Relaxed structures from a DFT study of interstitial H near the interface of HfO2/SiO2 on Si0.75Ge0.25(001) strained to Si

They can include metastable forms and reference structures, such as a clean host or a free molecule. Learned potentials proposed many of the starting structures, and made any amorphous part.

A periodic cell (Ge22H5Hf33O130Si100, charge -1), relaxed in r2SCAN:
290
Lattice="10.8885 0 0 0 10.8885 0 1.0626 -0.3853 38.1647" pbc="T T T"
O 2.837 2.771 0.103
O 8.301 8.144 0.138
Si 4.048 3.863 0.228
Si 9.475 9.271 0.193
Si 1.59 1.75 0.335
Si 1.993 7.055 0.288
Si 4.06 9.395 0.283
Si 7.199 6.983 0.397
Si 7.499 1.802 0.486
Si 9.136 3.574 0.489
Ge 2.819 0.059 1.549
Si 0.236 8.135 1.496
Si 8.511 0.052 1.633
Si 5.672 2.772 1.611
Si 3.064 5.509 1.639
Ge 5.579 8.181 1.627
Ge 8.292 5.392 1.735
Ge 0.057 2.754 1.769
Si 4.284 1.378 2.942
Ge 1.546 4.215 2.996
Si 9.797 6.793 2.962
Si 1.506 9.521 2.97
Ge 7.009 9.617 2.965
Si 6.904 4.094 3.136
Si 4.323 6.811 3.11
Si 9.753 1.296 3.178
Ge 8.387 8.162 4.347
Si 5.601 0.042 4.373
Ge 2.917 2.739 4.357
Si 8.33 2.715 4.429
Si 0.188 5.509 4.434
Si 2.897 8.201 4.37
Si 0.243 -0.046 4.47
Si 5.634 5.475 4.513
Si 1.571 1.37 5.802
Si 6.958 1.371 5.755
Si 4.239 4.11 5.785
Si 9.717 4.099 5.78
Si 7.024 6.834 5.823
Si 1.549 6.856 5.756
Si 9.723 9.522 5.776
Si 4.269 9.551 5.768
Ge 8.336 0.005 7.138
Ge 5.59 2.721 7.144
Si 2.946 0.044 7.165
Si 11.077 2.732 7.16
Ge 2.884 5.483 7.164
Si 8.389 5.474 7.171
Ge 11.049 8.148 7.171
Si 5.636 8.196 7.166
Si 9.713 1.373 8.53
Ge 6.976 4.123 8.541
Si 4.293 6.822 8.547
Ge 1.547 9.57 8.542
Si 4.267 1.377 8.586
Si 1.517 4.107 8.55
Si 9.699 6.802 8.6
Si 6.985 9.54 8.563
Si 5.665 0.036 9.931
Si 11.01 0.001 9.913
Si 2.918 2.795 9.905
Si 5.608 5.471 9.946
Si 8.335 8.185 9.945
Ge 8.331 2.702 9.953
Si 11.063 5.445 9.952
Ge 2.935 8.176 9.956
Si 1.517 1.399 11.138
Si 9.666 4.116 11.296
Si 1.527 6.806 11.325
Si 6.961 6.831 11.292
Si 4.345 9.57 11.282
Si 6.973 1.344 11.402
Si 4.282 4.115 11.357
Si 9.667 9.544 11.359
Ge 2.925 0.106 12.507
Ge 11.011 2.651 12.555
Si 2.942 5.534 12.697
Ge 8.295 5.475 12.711
Ge 5.656 8.202 12.74
Si 11.061 8.172 12.689
Si 8.304 -0.027 12.807
Si 5.633 2.737 12.767
Ge 1.528 4.067 13.875
Si 1.608 9.595 13.873
Si 4.258 1.328 14.071
Si 9.717 1.32 14.089
Si 9.711 6.844 14.1
Si 6.938 4.109 14.182
Si 4.201 6.928 14.16
Ge 7.006 9.515 14.363
Si 2.604 2.493 15.219
Si 10.891 5.197 15.24
Si 0.502 0.165 15.303
Si 3.226 8.775 15.348
Si 8.652 2.965 15.359
Si 5.772 5.776 15.449
Si 5.024 10.419 15.4
O 1.533 1.362 15.719
Si 8.218 7.82 15.662
O 9.787 4.088 15.795
O 7.019 6.741 15.895
H 0.8 5.803 16.325
O 3.018 3.293 16.559
O 8.095 2.211 16.685
O 11.16 10.232 16.707
H 5.257 -0.033 16.806
O 4.962 5.486 16.825
O 2.453 8.654 16.818
O 8.857 8.06 17.158
Si 1.251 9.353 17.686
O 6.336 3.61 17.859
Si 2.535 3.36 18.106
O 10.012 5.876 18.085
Si 7.704 2.778 18.177
O 0.988 3.904 18.189
Si 5.207 4.73 18.243
Si 9.781 7.453 18.369
O 11.208 8.216 18.354
O 9.128 3.474 18.63
O 2.665 1.878 18.716
O 3.729 4.245 18.763
Si 10.433 4.452 18.766
O 1.927 10.254 18.843
O 7.296 1.518 19.09
O 5.789 5.686 19.395
Si 2.059 0.751 19.689
O 9.068 7.624 19.834
H 7.079 3.894 20.021
O 0.569 1.29 20.06
O 6.705 10.034 20.131
O 10.669 4.731 20.325
Si 7.487 0.562 20.378
O 9.103 0.352 20.531
Si 6.492 5.027 20.809
O 2.932 0.567 21.027
Si 10.371 1.058 21.21
Si 9.314 7.97 21.415
Hf 6.056 8.692 21.425
O 6.368 6.621 21.53
O 5.331 4.154 21.631
O 10.44 9.025 21.636
O 7.051 1.217 21.783
O 7.893 4.863 21.802
O 3.253 5.725 21.842
Hf 9.85 4.484 22.048
O 10.046 2.444 22.063
O 4.174 8.216 22.067
O 7.925 8.484 22.182
O 1.579 7.696 22.28
O 2.898 3.132 22.35
Si 3.945 4.355 22.366
O 9.593 6.65 22.378
O 11.007 0.293 22.496
Si 3.033 7.159 22.526
O 5.48 10.201 22.715
Hf 3.171 1.031 22.947
Hf 0.728 9.235 23.244
O 11.397 4.833 23.309
Hf 7.603 6.451 23.289
O 2.607 9.951 23.426
Hf 6.601 0.802 23.669
O 4.938 1.92 23.735
O 1.614 1.806 23.883
O 3.893 4.574 24.036
Hf 10.461 1.521 24.131
O 6.52 4.933 24.083
O 5.902 7.524 24.116
O 8.436 1.893 24.165
O 8.969 4.741 24.166
O 3.347 7.179 24.202
Hf 4.493 9.123 24.224
Hf 1.901 3.818 24.359
Hf 10.434 6.055 24.849
O 11.482 7.847 24.794
O 8.67 7.331 24.899
O 10.687 10.585 24.895
O 6.214 10.105 25.053
O 3.709 0.348 25.209
Hf 7.566 3.546 25.186
Hf 5.095 5.911 25.163
O 11.043 3.045 25.428
O 1.383 5.48 25.632
O 6.607 1.631 25.699
Hf 4.577 2.182 25.865
O 2.749 2.993 26.079
Hf 2.175 7.304 26.145
O 3.741 8.756 26.149
O 5.626 3.975 26.168
O 6.67 6.285 26.545
O 8.625 9.728 26.635
O 3.772 6.006 26.668
O 9.814 6 26.749
Hf 6.855 -0.265 26.892
Hf 8.308 7.54 26.875
Hf 10.54 10.383 26.937
O 1.47 0.752 27.024
O 1.308 9.102 27.017
Hf 3.05 10.458 27.022
O 8.026 3.737 27.087
O 9.931 1.42 27.185
Hf 0.961 2.691 27.313
O 4.706 0.885 27.51
O 6.497 8.826 27.723
Hf 6.516 4.884 28.064
O 1.954 6.888 28.225
O 10 7.944 28.155
O 7.281 1.104 28.352
O 10.407 3.891 28.359
Hf 8.896 2.468 28.532
O 2.25 3.782 28.479
Hf 3.393 5.465 28.643
O 4.905 3.665 28.683
O 8.052 6.134 28.708
Hf 9.979 5.848 28.87
O 5.231 6.38 29.026
O 2.802 9.691 29.005
O 10.641 10.322 29.033
Hf 0.854 8.494 29.117
Hf 5.607 1.846 29.362
O 0.941 1.854 29.519
Hf 5.776 8.319 29.536
O 7.311 3.427 29.57
O 5.413 10.477 29.841
O 3.734 1.485 30.065
Hf 2.379 2.963 30.348
O 11.068 6.932 30.27
O 9.293 1.851 30.438
O 2.894 5.114 30.539
O 7.393 8.194 30.52
Hf 10.916 0.473 30.736
Hf 3.597 10.339 30.666
O 9.549 4.63 30.903
O 0.96 9.344 31.037
O 4.413 8.454 31.055
O 5.871 2.464 31.411
Hf 7.945 3.216 31.542
O 1.959 0.834 31.772
O 1.075 3.663 31.82
Si 10.593 4.478 32.112
Si 7.721 8.389 32.086
O 3.527 3.375 32.218
O 7.083 4.902 32.228
Hf 11.174 7.85 32.272
O 9.9 0.06 32.438
O 2.399 7.2 32.422
O 9.181 7.829 32.362
O 7.472 9.935 32.474
Hf 2.524 5.17 32.601
Si 4.846 2.585 32.672
O 7.836 1.69 32.803
O 11.245 5.795 32.772
O 6.514 7.571 32.906
O 3.232 9.823 32.876
Si 8.428 0.224 33.077
O 4.265 1.117 33.081
O 4.734 5.926 33.093
Hf 4.066 7.937 33.103
Si 2.76 0.458 33.154
O 9.779 3.567 33.226
Si 6.382 5.919 33.232
O 5.445 3.312 34.01
O 11.207 8.697 34.081
O 1.929 0.763 34.473
O 2.444 5.169 34.575
O 8.277 0.041 34.707
O 7.191 5.819 34.653
Si 9.987 3.418 34.878
O 3.43 7.585 34.976
O 11.512 2.871 35.232
O 8.798 2.488 35.429
O 9.641 4.894 35.431
O 9.266 7.449 35.401
O 3.491 2.526 35.502
Si 5.118 2.781 35.528
Si 10.767 8.116 35.507
Si 1.959 1.945 35.587
Si 8.492 6.042 35.606
Si 2.448 6.424 35.586
Si 7.811 1.22 35.704
O 6.199 1.55 35.667
O 11.83 6.959 35.888
O 5.448 3.771 36.79
O 10.814 9.192 36.765
O 1.856 1.254 37.054
O 2.851 5.848 37.064
O 7.869 5.972 37.11
O 8.119 0.754 37.216
H 5.775 9.586 37.244
H 10.707 3.632 37.344
O 4.005 7.915 37.978

A periodic cell (Ge22H5Hf33O130Si100, charge +1), relaxed in r2SCAN:
290
Lattice="10.8885 0 0 0 10.8885 0 1.0626 -0.3853 38.1647" pbc="T T T"
O 2.844 2.773 0.101
O 8.312 8.144 0.148
Si 4.051 3.869 0.219
Si 9.479 9.277 0.197
Si 1.593 1.756 0.326
Si 2.001 7.062 0.287
Si 4.072 9.399 0.279
Si 7.207 6.985 0.398
Si 7.506 1.809 0.482
Si 9.147 3.58 0.485
Ge 2.827 0.064 1.544
Si 0.247 8.144 1.498
Si 8.519 0.06 1.636
Si 5.681 2.781 1.608
Si 3.073 5.513 1.639
Ge 5.59 8.188 1.63
Ge 8.304 5.395 1.736
Ge 0.067 2.761 1.769
Si 4.297 1.382 2.935
Ge 1.559 4.219 2.995
Si 9.811 6.796 2.958
Si 1.519 9.529 2.97
Ge 7.022 9.622 2.966
Si 6.915 4.099 3.135
Si 4.336 6.815 3.108
Si 9.766 1.302 3.177
Ge 8.404 8.167 4.347
Si 5.615 0.049 4.375
Ge 2.934 2.742 4.358
Si 8.345 2.722 4.429
Si 0.201 5.513 4.436
Si 2.912 8.207 4.37
Si 0.258 -0.038 4.473
Si 5.65 5.482 4.515
Si 1.591 1.375 5.805
Si 6.977 1.377 5.754
Si 4.26 4.112 5.784
Si 9.733 4.103 5.781
Si 7.043 6.838 5.823
Si 1.567 6.859 5.754
Si 9.739 9.526 5.776
Si 4.285 9.556 5.767
Ge 8.352 0.011 7.143
Si 2.97 0.05 7.171
Si 0.21 2.74 7.161
Ge 5.616 2.729 7.15
Ge 2.902 5.485 7.165
Si 8.408 5.479 7.175
Si 5.657 8.204 7.167
Ge 11.07 8.154 7.173
Si 9.738 1.377 8.526
Ge 7 4.128 8.55
Si 4.317 6.823 8.54
Ge 1.568 9.575 8.543
Si 4.297 1.382 8.59
Si 1.54 4.112 8.554
Si 9.722 6.806 8.599
Si 7.001 9.544 8.568
Si 11.035 0.006 9.923
Si 2.945 2.797 9.906
Si 8.359 8.193 9.942
Si 5.689 0.044 9.954
Ge 8.366 2.704 9.96
Si 5.627 5.477 9.955
Si 11.089 5.456 9.96
Ge 2.959 8.181 9.962
Si 1.551 1.398 11.139
Si 9.71 4.11 11.3
Si 1.57 6.811 11.334
Si 6.987 6.843 11.285
Si 4.373 9.552 11.294
Si 7.022 1.346 11.415
Si 4.3 4.117 11.361
Si 9.687 9.55 11.359
Ge 2.938 0.116 12.556
Ge 11.074 2.662 12.581
Si 2.966 5.529 12.723
Ge 8.331 5.484 12.695
Si 11.064 8.177 12.707
Si 8.344 -0.035 12.839
Si 5.664 2.736 12.757
Ge 5.697 8.204 12.762
Si 1.709 9.502 13.832
Ge 1.567 4.071 13.927
Si 4.311 1.338 14.09
Si 9.815 1.29 14.087
Si 6.961 4.13 14.142
Si 9.728 6.837 14.105
Si 4.223 6.939 14.169
Ge 7.034 9.52 14.384
Si 2.673 2.503 15.258
Si 8.673 2.974 15.312
Si 10.907 5.204 15.262
Si 3.261 8.79 15.419
Si 5.067 10.439 15.438
Si 5.822 5.775 15.486
O 1.691 1.278 15.716
Si 8.252 7.831 15.661
O 9.798 4.082 15.792
O 7.053 6.754 15.916
Si 11.091 0.709 16.039
H 0.777 5.817 16.37
O 8.072 2.218 16.625
O 3.065 3.312 16.604
O 11.281 10.074 16.593
H 5.31 -0.013 16.842
O 5.091 5.408 16.887
O 2.534 8.559 16.885
O 8.91 8.079 17.14
H 10.523 1.492 17.154
Si 1.309 9.286 17.7
Si 2.568 3.381 18.148
O 6.416 3.531 18.073
Si 7.806 2.702 18.158
O 1.033 3.955 18.218
O 9.997 5.882 18.15
Si 5.28 4.656 18.306
Si 9.782 7.47 18.385
O 11.235 8.193 18.394
O 9.188 3.444 18.619
O 2.657 1.894 18.747
O 3.786 4.238 18.817
Si 10.465 4.462 18.81
O 1.946 10.268 18.808
O 7.429 1.46 19.09
O 5.933 5.583 19.455
Si 2.052 0.743 19.697
O 8.998 7.723 19.799
O 11.435 1.249 20.049
O 6.649 10.049 20.134
Si 7.51 0.526 20.404
O 10.697 4.704 20.373
O 9.109 0.247 20.583
O 2.919 0.544 21.032
Si 6.382 5.182 20.97
Si 10.367 1.015 21.22
O 7.824 4.514 21.217
Si 9.189 7.981 21.398
Hf 5.987 8.788 21.484
O 5.276 4.147 21.586
O 6.387 6.653 21.672
O 10.369 8.939 21.732
O 7.053 1.202 21.788
O 3.24 5.739 21.819
Hf 9.7 4.446 22.003
O 4.136 8.211 22.019
O 10.015 2.403 22.053
O 9.311 6.566 22.24
O 7.854 8.569 22.221
O 2.85 3.119 22.315
Si 3.88 4.348 22.348
O 1.539 7.679 22.307
O 11.017 0.262 22.499
Si 3.004 7.168 22.525
O 5.373 10.269 22.735
Hf 3.143 1.016 22.953
O 11.284 4.797 23.299
Hf 0.685 9.216 23.285
O 2.574 9.937 23.443
Hf 7.574 6.631 23.504
Hf 6.57 0.839 23.69
O 4.895 1.946 23.74
O 1.58 1.796 23.884
O 3.831 4.584 24.004
O 6.462 4.998 23.972
Hf 10.425 1.521 24.125
O 8.851 4.849 24.105
O 8.398 1.968 24.155
O 3.341 7.195 24.199
O 5.87 7.609 24.193
Hf 1.837 3.812 24.33
Hf 4.426 9.184 24.291
O 11.456 7.81 24.817
Hf 10.423 6.015 24.895
O 8.729 7.441 24.949
O 10.631 10.584 24.895
O 6.211 10.138 25.046
Hf 5.029 5.909 25.139
O 3.704 0.322 25.207
Hf 7.491 3.592 25.17
O 10.992 3.059 25.414
O 1.375 5.463 25.621
O 6.573 1.659 25.699
Hf 4.533 2.185 25.88
O 2.707 2.994 26.053
O 5.577 3.998 26.082
Hf 2.148 7.301 26.169
O 3.707 8.758 26.188
O 6.694 6.256 26.474
O 3.752 6.009 26.663
O 8.594 9.754 26.679
O 9.784 5.978 26.768
Hf 6.81 -0.262 26.914
Hf 8.291 7.572 26.945
O 1.447 0.76 27.007
O 1.272 9.103 27.026
Hf 10.512 10.403 26.95
O 7.987 3.741 27.06
Hf 3.009 10.459 27.063
O 9.915 1.437 27.185
Hf 0.93 2.7 27.315
O 4.682 0.873 27.506
O 6.488 8.798 27.712
Hf 6.502 4.902 28.047
O 1.933 6.884 28.227
O 9.966 7.929 28.178
O 7.256 1.117 28.345
O 10.381 3.897 28.359
Hf 8.867 2.478 28.532
O 2.235 3.772 28.476
O 4.898 3.65 28.605
Hf 3.371 5.455 28.649
O 8.015 6.157 28.703
Hf 9.948 5.838 28.909
O 5.216 6.372 29.002
O 2.762 9.703 29.021
O 10.611 10.318 29.032
Hf 0.826 8.496 29.134
Hf 5.59 1.864 29.358
O 0.915 1.851 29.505
Hf 5.759 8.312 29.545
O 7.29 3.454 29.558
O 5.4 10.465 29.812
O 3.722 1.49 30.054
O 11.059 6.923 30.274
O 9.266 1.863 30.429
Hf 2.349 2.952 30.357
O 2.896 5.097 30.537
O 7.376 8.191 30.524
Hf 10.89 0.475 30.742
Hf 3.597 10.345 30.674
O 9.529 4.65 30.894
O 4.395 8.452 31.046
O 0.915 9.347 31.043
O 5.845 2.486 31.394
Hf 7.92 3.227 31.547
O 1.94 0.843 31.76
O 1.047 3.674 31.81
Si 10.568 4.489 32.111
Si 7.702 8.392 32.093
O 3.495 3.366 32.227
O 7.066 4.912 32.229
Hf 11.154 7.853 32.293
O 9.874 0.078 32.435
O 2.384 7.198 32.417
O 9.163 7.832 32.366
O 7.452 9.94 32.468
Hf 2.505 5.169 32.611
Si 4.825 2.586 32.667
O 7.8 1.695 32.792
O 11.225 5.799 32.78
O 6.49 7.577 32.909
O 3.206 9.824 32.857
O 4.255 1.105 33.049
Si 8.4 0.232 33.076
Si 2.742 0.462 33.146
O 4.715 5.928 33.096
Hf 4.046 7.937 33.111
O 9.748 3.572 33.213
Si 6.365 5.924 33.239
O 5.433 3.307 34.002
O 11.196 8.705 34.09
O 1.919 0.768 34.467
O 2.426 5.173 34.578
O 8.255 0.048 34.703
O 7.176 5.826 34.657
Si 9.969 3.421 34.87
O 3.409 7.59 34.976
O 11.496 2.873 35.217
O 8.782 2.493 35.422
O 9.63 4.899 35.42
O 9.253 7.457 35.405
O 3.48 2.532 35.493
Si 5.106 2.785 35.525
Si 10.754 8.122 35.517
Si 1.946 1.953 35.581
Si 8.481 6.046 35.607
Si 2.431 6.428 35.593
Si 7.797 1.225 35.706
O 6.185 1.554 35.672
O 11.815 6.962 35.895
O 5.441 3.781 36.782
O 10.81 9.201 36.77
O 1.85 1.267 37.051
O 2.845 5.854 37.067
O 7.869 5.973 37.115
O 8.117 0.76 37.217
H 5.79 9.59 37.242
H 10.72 3.642 37.341
O 4.021 7.914 37.978

A periodic cell (Ge22H5Hf33O130Si100, charge -1), relaxed in r2SCAN:
290
Lattice="10.8885 0 0 0 10.8885 0 1.0626 -0.3853 38.1647" pbc="T T T"
O 2.84 2.769 0.067
O 8.308 8.139 0.113
Si 4.046 3.865 0.229
Si 9.474 9.274 0.205
Si 1.594 1.752 0.334
Si 1.997 7.062 0.302
Si 4.066 9.393 0.288
Si 7.203 6.986 0.406
Si 7.5 1.806 0.496
Si 9.139 3.575 0.492
Si 0.241 8.142 1.505
Ge 2.824 0.061 1.55
Si 8.511 0.054 1.641
Si 5.673 2.778 1.614
Si 3.067 5.509 1.645
Ge 5.587 8.185 1.636
Ge 8.301 5.396 1.737
Ge 0.066 2.76 1.769
Si 4.29 1.382 2.947
Ge 1.555 4.215 3.007
Si 9.804 6.796 2.97
Si 1.515 9.526 2.978
Ge 7.017 9.618 2.98
Si 6.911 4.098 3.139
Si 4.332 6.811 3.117
Si 9.763 1.299 3.18
Si 5.609 0.048 4.382
Ge 2.93 2.741 4.37
Si 8.341 2.72 4.432
Si 0.198 5.514 4.443
Si 2.908 8.205 4.377
Ge 8.4 8.165 4.36
Si 0.253 -0.041 4.477
Si 5.647 5.478 4.522
Si 1.585 1.369 5.812
Si 6.971 1.377 5.762
Si 4.254 4.113 5.798
Si 9.728 4.102 5.787
Si 7.036 6.836 5.835
Si 1.561 6.861 5.766
Si 9.736 9.528 5.788
Si 4.28 9.555 5.778
Ge 8.347 0.013 7.149
Si 2.959 0.045 7.181
Si 0.204 2.736 7.162
Ge 5.606 2.723 7.159
Ge 2.899 5.489 7.174
Si 8.405 5.48 7.183
Si 5.652 8.204 7.176
Ge 11.067 8.158 7.184
Si 9.734 1.378 8.535
Si 4.285 1.377 8.602
Si 1.53 4.108 8.555
Ge 6.993 4.128 8.555
Si 4.306 6.835 8.557
Si 9.718 6.81 8.612
Ge 1.565 9.572 8.568
Si 6.994 9.551 8.577
Si 11.028 0.014 9.93
Si 2.93 2.796 9.912
Si 5.67 0.032 9.961
Ge 8.36 2.707 9.959
Si 5.62 5.481 9.952
Si 11.094 5.458 9.958
Ge 2.958 8.177 9.987
Si 8.358 8.207 9.951
Si 1.557 1.389 11.16
Si 9.704 4.123 11.294
Si 6.975 6.853 11.283
Si 4.341 9.582 11.336
Si 7.01 1.342 11.405
Si 4.29 4.123 11.359
Si 1.55 6.805 11.356
Si 9.706 9.541 11.377
Ge 2.879 0.064 12.59
Ge 11.049 2.662 12.559
Si 5.654 2.743 12.739
Si 2.966 5.529 12.735
Ge 8.33 5.507 12.679
Si 11.147 8.228 12.718
Si 8.348 -0.017 12.821
Ge 5.673 8.195 12.764
Ge 1.548 4.056 13.925
Si 4.294 1.343 14.049
Si 1.418 9.774 14.038
Si 9.748 1.363 14.085
Si 6.926 4.172 14.117
Si 9.745 6.879 14.056
Si 4.187 6.964 14.211
Ge 7.022 9.536 14.369
Si 10.878 5.222 15.226
Si 2.683 2.491 15.251
Si 8.628 3.032 15.266
Si 3.152 8.83 15.324
Si 5.013 10.422 15.387
Si 5.807 5.803 15.451
Si 8.259 7.836 15.631
O 1.749 1.282 15.81
O 9.747 4.141 15.794
Si 11.141 0.594 15.854
O 7.054 6.765 15.906
H 0.744 5.83 16.344
O 8.012 2.292 16.6
O 3.108 3.331 16.588
H 5.256 -0.03 16.795
O 11.186 10.118 16.793
H 10.502 1.472 16.894
O 5.146 5.374 16.886
O 2.519 8.604 16.869
O 8.928 8.05 17.134
Si 1.309 9.283 17.724
Si 7.822 2.697 18.143
Si 2.593 3.369 18.115
O 6.425 3.515 18.225
O 1.056 3.938 18.221
O 10.001 5.863 18.179
Si 5.285 4.653 18.308
Si 9.808 7.46 18.366
O 11.27 8.151 18.442
O 9.205 3.419 18.644
O 2.691 1.885 18.74
O 3.791 4.234 18.825
Si 10.485 4.435 18.784
O 1.986 10.21 18.886
O 7.496 1.415 19.058
O 5.903 5.616 19.47
Si 2.078 0.732 19.669
O 9.016 7.713 19.803
O 0.577 1.255 20.05
O 6.682 10.036 20.135
Si 7.544 0.519 20.382
O 10.717 4.67 20.366
O 9.133 0.227 20.627
O 2.941 0.572 21.031
Si 6.375 5.177 20.956
Si 10.403 1.01 21.21
O 7.824 4.526 21.234
Si 9.2 7.966 21.39
Hf 6.006 8.768 21.451
O 5.283 4.135 21.596
O 6.374 6.636 21.694
O 7.061 1.204 21.765
O 3.252 5.742 21.827
O 10.355 8.937 21.778
Hf 9.713 4.44 21.969
O 10.035 2.391 22.064
O 4.154 8.214 22.066
O 7.853 8.539 22.216
O 2.84 3.131 22.328
Si 3.887 4.346 22.347
O 9.331 6.556 22.251
O 1.552 7.681 22.315
O 11.071 0.266 22.494
Si 3.014 7.166 22.535
O 5.415 10.244 22.721
Hf 3.137 1.019 22.931
O 11.285 4.793 23.302
Hf 0.699 9.221 23.288
O 2.594 9.94 23.449
Hf 7.58 6.607 23.491
Hf 6.58 0.837 23.656
O 4.897 1.931 23.723
O 1.591 1.8 23.9
O 3.842 4.575 24.009
O 6.465 4.979 23.986
Hf 10.436 1.525 24.105
O 8.855 4.844 24.119
O 8.406 1.962 24.153
O 3.344 7.182 24.211
O 5.881 7.588 24.218
Hf 1.843 3.813 24.326
Hf 4.449 9.171 24.272
O 11.461 7.814 24.823
Hf 10.427 6.016 24.882
O 8.727 7.435 24.945
O 10.634 10.588 24.89
O 6.223 10.136 25.035
Hf 5.037 5.9 25.146
O 3.717 0.32 25.221
Hf 7.503 3.584 25.171
O 10.994 3.054 25.416
O 1.376 5.464 25.621
O 6.576 1.655 25.687
Hf 4.538 2.178 25.861
O 2.715 2.995 26.057
O 5.586 3.99 26.101
Hf 2.155 7.3 26.165
O 3.714 8.756 26.181
O 6.698 6.255 26.488
O 3.756 6.004 26.669
O 8.604 9.751 26.676
O 9.789 5.98 26.763
Hf 6.823 -0.255 26.896
Hf 8.298 7.567 26.935
Hf 10.523 10.403 26.942
O 1.455 0.758 27.008
O 1.282 9.104 27.026
O 7.994 3.738 27.065
Hf 3.024 10.457 27.055
O 9.923 1.433 27.191
Hf 0.939 2.698 27.308
O 4.689 0.884 27.508
O 6.486 8.813 27.709
Hf 6.508 4.898 28.052
O 1.941 6.887 28.227
O 9.973 7.93 28.174
O 7.262 1.119 28.339
O 10.389 3.896 28.356
Hf 8.876 2.478 28.532
O 2.237 3.776 28.475
O 4.899 3.665 28.63
Hf 3.38 5.455 28.652
O 8.025 6.153 28.707
Hf 9.957 5.838 28.902
O 5.222 6.381 29.005
O 2.774 9.703 29.023
O 10.618 10.317 29.03
Hf 0.833 8.495 29.133
Hf 5.594 1.863 29.357
O 0.92 1.851 29.505
Hf 5.76 8.321 29.539
O 7.297 3.45 29.56
O 5.407 10.478 29.822
O 3.722 1.494 30.049
O 11.066 6.921 30.268
O 9.274 1.861 30.428
Hf 2.352 2.956 30.354
O 2.895 5.1 30.537
O 7.377 8.196 30.516
Hf 10.896 0.473 30.739
Hf 3.601 10.35 30.677
O 9.535 4.648 30.889
O 4.4 8.459 31.044
O 0.918 9.345 31.042
O 5.847 2.487 31.393
Hf 7.925 3.226 31.549
O 1.943 0.839 31.756
O 1.05 3.669 31.81
Si 10.571 4.486 32.11
Si 7.706 8.389 32.087
O 3.498 3.366 32.223
O 7.067 4.913 32.221
O 9.166 7.825 32.349
Hf 11.16 7.853 32.298
O 9.877 0.077 32.432
O 2.387 7.197 32.414
O 7.459 9.935 32.465
Hf 2.507 5.167 32.616
Si 4.828 2.586 32.669
O 7.801 1.687 32.78
O 11.228 5.797 32.775
O 6.495 7.574 32.901
O 3.206 9.822 32.856
O 4.256 1.101 33.035
Si 8.404 0.229 33.078
Si 2.742 0.46 33.146
O 4.718 5.928 33.09
Hf 4.048 7.935 33.115
O 9.746 3.571 33.207
Si 6.368 5.921 33.238
O 5.435 3.306 34
O 11.186 8.71 34.084
O 1.916 0.767 34.462
O 2.435 5.177 34.576
O 7.178 5.824 34.65
O 8.254 0.049 34.7
Si 9.968 3.42 34.873
O 3.409 7.589 34.968
O 11.498 2.872 35.2
O 8.775 2.491 35.403
O 9.628 4.901 35.408
O 9.25 7.456 35.384
O 3.478 2.531 35.469
Si 5.105 2.785 35.532
Si 10.748 8.126 35.519
Si 1.946 1.95 35.585
Si 8.479 6.048 35.613
Si 2.432 6.428 35.601
Si 7.795 1.223 35.713
O 6.182 1.549 35.656
O 11.81 6.958 35.865
O 5.441 3.78 36.779
O 10.811 9.199 36.765
O 1.851 1.262 37.044
O 2.837 5.859 37.068
O 7.865 5.975 37.111
O 8.118 0.763 37.214
H 5.779 9.58 37.243
H 10.692 3.618 37.331
O 4.016 7.909 37.968
